Relaxed point defects in Nd3Rb3S5Se (P63)

Each is one defect in a periodic cell, named by the atoms that it adds and removes. Nearby atoms may have rearranged, and its site needn't be the most stable one. Unless it was free, the lattice is the bulk crystal's, which may come from another functional.

P in place of one S atom (Nd18PRb18S29Se6, charge -1), loosely relaxed in r2SCAN:
72
Lattice="10.9663 6.3314 0 0 12.6628 0 0 0 15.719" pbc="T T T"
S 3.654 6.332 0.026
S 0.003 8.443 0.031
S 7.309 8.443 0.03
S 0.002 12.663 0.032
S 7.308 12.66 0.027
S 3.656 14.77 0.028
Nd 2.478 4.22 1.561
Nd 6.069 6.365 1.561
Nd 2.418 8.402 1.568
Nd 9.728 8.408 1.564
Nd 6.136 10.554 1.568
Nd 2.417 12.701 1.568
Nd 9.725 12.696 1.559
Nd 6.072 14.736 1.563
Nd 9.786 16.884 1.563
S 1.212 2.129 3.068
S 4.897 4.212 3.07
S 1.204 6.314 3.068
S 8.51 6.315 3.069
S 4.872 8.459 3.081
S 1.236 10.547 3.079
S 8.548 10.548 3.07
S 4.862 12.649 3.083
S 8.522 14.793 3.07
Rb 2.429 4.28 5.534
Rb 6.048 6.258 5.537
Rb 2.51 8.428 5.546
Rb 9.806 8.421 5.532
Rb 6.073 10.624 5.545
Rb 2.388 12.611 5.545
Rb 9.7 12.623 5.533
Rb 6.177 14.772 5.539
Rb 9.707 16.959 5.535
Se 7.285 8.425 7.767
P 10.964 10.552 7.848
Se 3.687 14.755 7.763
Se 10.962 14.806 7.768
S 3.68 6.341 7.895
S 3.657 10.557 7.898
S 7.292 12.679 7.887
S 7.315 16.884 7.894
S 10.963 18.969 7.896
Nd 1.155 2.177 9.38
Nd 4.88 4.251 9.427
Nd 1.2 6.234 9.378
Nd 8.553 6.313 9.429
Nd 8.617 10.587 9.38
Nd 8.493 14.757 9.429
Nd 4.835 8.441 9.453
Nd 1.241 10.585 9.457
Nd 4.899 12.634 9.452
S 2.467 4.21 10.975
S 6.107 6.327 10.969
S 9.725 8.428 10.968
S 2.428 8.458 10.965
S 6.081 10.539 10.962
S 2.462 12.665 10.962
S 9.749 12.693 10.972
S 6.086 14.791 10.97
S 9.735 16.87 10.962
Rb 1.254 2.046 13.339
Rb 1.256 6.392 13.339
Rb 8.458 10.553 13.338
Rb 4.805 4.22 13.374
Rb 8.566 6.391 13.371
Rb 4.905 8.383 13.366
Rb 1.15 10.554 13.365
Rb 4.909 12.721 13.366
Rb 8.564 14.712 13.371
Se 0.001 4.221 15.622
Se 7.31 4.22 15.627
Se 3.657 10.554 15.633

P in place of one S atom (Nd18PRb18S29Se6, charge +1), relaxed in r2SCAN:
72
Lattice="10.9663 6.3314 0 0 12.6628 0 0 0 15.719" pbc="T T T"
S 3.656 2.114 0.015
S 3.653 6.328 0.013
S 10.964 6.337 0.028
S 7.323 8.447 0.046
S 7.32 12.66 0.046
S 10.963 14.769 0.033
Nd 2.486 4.221 1.577
Nd 6.067 6.37 1.571
Nd 2.423 8.407 1.567
Nd 9.745 8.421 1.563
Nd 6.134 10.554 1.585
Nd 2.421 12.697 1.563
Nd 9.739 12.684 1.568
Nd 6.071 14.736 1.576
Nd 9.785 16.887 1.561
S 1.229 2.129 3.094
S 4.906 4.219 3.095
S 1.216 6.315 3.098
S 8.52 6.348 3.074
S 4.868 8.462 3.09
S 1.223 10.545 3.069
S 8.56 10.542 3.111
S 4.859 12.65 3.091
S 8.532 14.768 3.08
Rb 9.595 16.951 5.429
Rb 2.502 4.283 5.528
Rb 6.073 6.358 5.504
Rb 9.869 8.42 5.497
Rb 2.493 8.488 5.485
Rb 6.07 10.62 5.537
Rb 2.398 12.541 5.481
Rb 9.75 12.602 5.504
Rb 6.174 14.715 5.505
Se 3.671 14.638 7.746
Se 10.858 14.908 7.679
Se 7.425 8.51 7.808
S 10.86 18.839 7.806
S 7.215 4.225 7.863
S 3.68 6.476 7.868
S 3.656 10.548 7.922
S 7.402 12.603 7.944
P 0.509 4.219 8.403
Nd 4.808 4.26 9.263
Nd 1.138 1.664 9.382
Nd 1.202 6.752 9.386
Nd 4.918 8.481 9.427
Nd 4.953 12.597 9.429
Nd 8.472 6.261 9.452
Nd 1.246 10.574 9.45
Nd 8.414 14.8 9.453
Nd 8.666 10.586 9.578
S 1.86 4.209 10.222
S 6.004 6.267 10.92
S 5.969 14.854 10.912
S 9.75 16.864 10.938
S 9.741 8.314 10.982
S 2.52 8.544 11.025
S 6.18 10.542 10.989
S 2.52 12.578 11.023
S 9.772 12.811 10.981
Rb 1.226 2.011 13.394
Rb 4.819 4.222 13.408
Rb 1.23 6.436 13.401
Rb 8.54 6.374 13.408
Rb 4.957 8.393 13.41
Rb 1.124 10.553 13.425
Rb 8.472 10.55 13.441
Rb 4.953 12.713 13.408
Rb 8.538 14.73 13.41
Se 0.028 4.225 15.612
Se 7.298 4.222 15.636
Se 3.662 10.552 15.632

P in place of one S atom (Nd18PRb18S29Se6, charge +3), loosely relaxed in r2SCAN:
72
Lattice="10.9663 6.3314 0 0 12.6628 0 0 0 15.719" pbc="T T T"
S 3.641 2.134 0.017
S 10.953 6.344 0.039
S 7.312 8.463 0.033
S 7.302 12.673 0.032
S 10.939 14.772 0.018
Nd 2.464 4.247 1.528
Nd 6.061 6.378 1.537
Nd 2.408 8.427 1.544
Nd 9.712 12.703 1.545
Nd 9.726 8.432 1.564
Nd 6.115 10.564 1.58
Nd 2.409 12.71 1.579
Nd 6.061 14.747 1.555
Nd 9.769 16.892 1.555
S 1.223 2.172 3.101
S 4.894 4.236 3.063
S 8.515 6.344 3.069
S 1.174 6.356 3.066
S 4.857 8.459 3.068
S 1.215 10.565 3.076
S 8.543 10.55 3.103
S 4.846 12.672 3.109
S 8.499 14.795 3.091
Rb 2.533 4.483 5.294
Rb 6.125 6.359 5.428
Rb 9.833 8.379 5.432
Rb 2.507 8.532 5.423
Rb 9.617 12.674 5.387
Rb 6.085 14.789 5.449
Rb 9.687 16.948 5.433
Rb 6.047 10.598 5.465
Rb 2.344 12.612 5.451
Se 10.934 14.747 7.689
Se 3.313 2.309 7.778
S 3.757 6.47 7.824
Se 7.418 8.518 7.781
S 7.288 16.865 7.844
S 3.643 10.635 7.891
S 7.244 12.623 7.932
S 10.921 18.945 7.929
P 1.67 3.741 8.517
Nd 4.979 4.358 9.339
Nd 8.455 6.244 9.42
Nd 1.347 6.57 9.369
Nd 4.874 8.489 9.359
Nd 1.214 10.494 9.391
Nd 8.458 14.744 9.413
Nd 4.859 12.623 9.481
Nd 8.347 10.593 9.584
Nd 0.924 1.518 9.904
S 2.243 4.069 10.586
S 9.858 12.621 10.778
S 6.039 6.359 10.906
S 2.484 8.443 10.927
S 5.996 14.846 10.851
S 9.743 16.852 10.89
S 9.534 8.428 11.042
S 6.051 10.608 10.983
S 2.539 12.403 11.108
Rb 4.799 4.231 13.408
Rb 1.214 6.447 13.427
Rb 4.922 8.4 13.428
Rb 8.555 14.686 13.389
Rb 1.244 1.995 13.538
Rb 8.535 6.373 13.454
Rb 1.087 10.517 13.462
Rb 8.425 10.574 13.483
Rb 4.941 12.77 13.474
Se 7.294 4.212 15.604
Se 3.647 10.581 15.625
Se 10.964 10.569 15.595
S 3.639 6.345 15.705

P in place of one S atom (Nd18PRb18S29Se6, atomic moments summing to 0.5 μB), relaxed in r2SCAN:
72
Lattice="10.9663 6.3314 0 0 12.6628 0 0 0 15.719" pbc="T T T"
S 3.656 6.332 0.037
S 0.003 8.442 0.029
S 7.31 8.439 0.024
S 0.001 12.658 0.033
S 7.309 12.663 0.036
S 3.658 14.771 0.024
Nd 2.474 4.214 1.56
Nd 6.078 6.365 1.564
Nd 2.418 8.418 1.569
Nd 9.724 8.41 1.557
Nd 6.12 10.545 1.563
Nd 2.43 12.689 1.561
Nd 9.735 12.696 1.561
Nd 6.069 14.745 1.564
Nd 9.785 16.876 1.564
S 1.214 2.113 3.065
S 4.893 4.221 3.076
S 1.214 6.319 3.076
S 8.519 6.31 3.073
S 4.869 8.45 3.087
S 8.536 10.549 3.066
S 1.23 10.554 3.086
S 4.871 12.653 3.085
S 8.517 14.788 3.073
Rb 2.444 4.255 5.479
Rb 6.054 6.275 5.524
Rb 2.505 8.433 5.524
Rb 9.794 8.388 5.462
Rb 6.068 10.623 5.526
Rb 2.403 12.611 5.525
Rb 9.661 12.634 5.482
Rb 6.168 14.783 5.521
Rb 9.719 16.94 5.523
Se 0.001 8.417 7.773
Se 7.326 8.457 7.767
P 10.943 10.521 7.826
Se 3.681 14.775 7.767
S 7.316 4.232 7.882
S 3.635 6.32 7.902
S 3.655 10.55 7.889
S 0.009 12.662 7.902
S 7.294 12.691 7.904
Nd 4.905 4.251 9.432
Nd 8.547 6.306 9.424
Nd 4.84 8.441 9.419
Nd 1.239 10.579 9.423
Nd 4.886 12.638 9.428
Nd 8.487 14.791 9.432
Nd 1.231 2.093 9.453
Nd 1.229 6.303 9.483
Nd 8.51 10.619 9.462
S 6.104 6.352 10.942
S 9.749 8.463 10.922
S 9.762 16.884 10.943
S 2.466 4.207 10.97
S 2.432 8.441 10.956
S 6.069 10.543 10.959
S 2.459 12.644 10.965
S 9.739 12.697 10.977
S 6.079 14.777 10.953
Rb 1.261 2.04 13.383
Rb 4.812 4.223 13.384
Rb 1.26 6.397 13.394
Rb 8.568 6.399 13.372
Rb 4.909 8.372 13.385
Rb 1.143 10.545 13.385
Rb 8.449 10.55 13.385
Rb 4.912 12.728 13.385
Rb 8.562 14.723 13.385
Se 0 4.219 15.618
Se 7.313 4.225 15.623
Se 3.655 10.55 15.617

P in place of one S atom (Nd18PRb18S29Se6, charge +2, atomic moments summing to 0.5 μB), loosely relaxed in r2SCAN:
72
Lattice="10.9663 6.3314 0 0 12.6628 0 0 0 15.719" pbc="T T T"
S 0.003 0.007 0.039
S 3.66 2.113 0.013
S 3.658 6.333 0.012
S 0.002 8.437 0.036
S 7.328 8.449 0.039
S 7.326 12.658 0.044
Nd 2.491 4.223 1.56
Nd 6.078 6.371 1.562
Nd 2.429 8.415 1.571
Nd 9.74 8.421 1.563
Nd 6.136 10.55 1.584
Nd 2.434 12.69 1.569
Nd 9.741 12.689 1.565
Nd 6.077 14.739 1.567
Nd 9.786 16.882 1.561
S 1.232 2.132 3.093
S 4.906 4.223 3.091
S 1.218 6.315 3.097
S 8.522 6.338 3.077
S 4.874 8.455 3.089
S 1.224 10.548 3.074
S 8.564 10.547 3.112
S 4.871 12.654 3.091
S 8.525 14.773 3.084
Rb 2.502 4.29 5.448
Rb 9.836 8.371 5.446
Rb 9.707 12.657 5.446
Rb 9.627 16.94 5.424
Rb 6.066 6.352 5.479
Rb 2.494 8.491 5.465
Rb 6.066 10.611 5.5
Rb 2.401 12.548 5.463
Rb 6.135 14.73 5.482
Se 10.88 14.871 7.698
S 7.235 4.224 7.849
Se 7.419 8.509 7.795
Se 3.586 14.688 7.768
S 10.886 18.855 7.839
S 3.621 6.439 7.887
S 3.656 10.553 7.914
S 7.381 12.611 7.932
P 0.686 4.206 8.557
Nd 4.875 4.261 9.266
Nd 8.469 6.257 9.446
Nd 4.904 8.469 9.402
Nd 1.251 10.551 9.44
Nd 4.935 12.619 9.403
Nd 8.422 14.804 9.445
Nd 1.163 1.591 9.494
Nd 1.241 6.822 9.477
Nd 8.504 10.592 9.59
S 1.892 4.213 10.334
S 6.01 6.284 10.906
S 9.744 8.366 10.933
S 9.78 12.757 10.925
S 5.979 14.847 10.897
S 9.76 16.866 10.926
S 6.155 10.546 10.974
S 2.562 8.578 11.061
S 2.559 12.52 11.053
Rb 1.242 1.993 13.444
Rb 4.832 4.223 13.421
Rb 8.559 6.389 13.417
Rb 1.24 6.453 13.444
Rb 4.97 8.386 13.434
Rb 4.968 12.722 13.432
Rb 8.556 14.715 13.415
Rb 1.122 10.549 13.456
Rb 8.47 10.55 13.458
Se 0.028 4.224 15.608
Se 7.31 4.222 15.624
Se 3.67 10.553 15.631
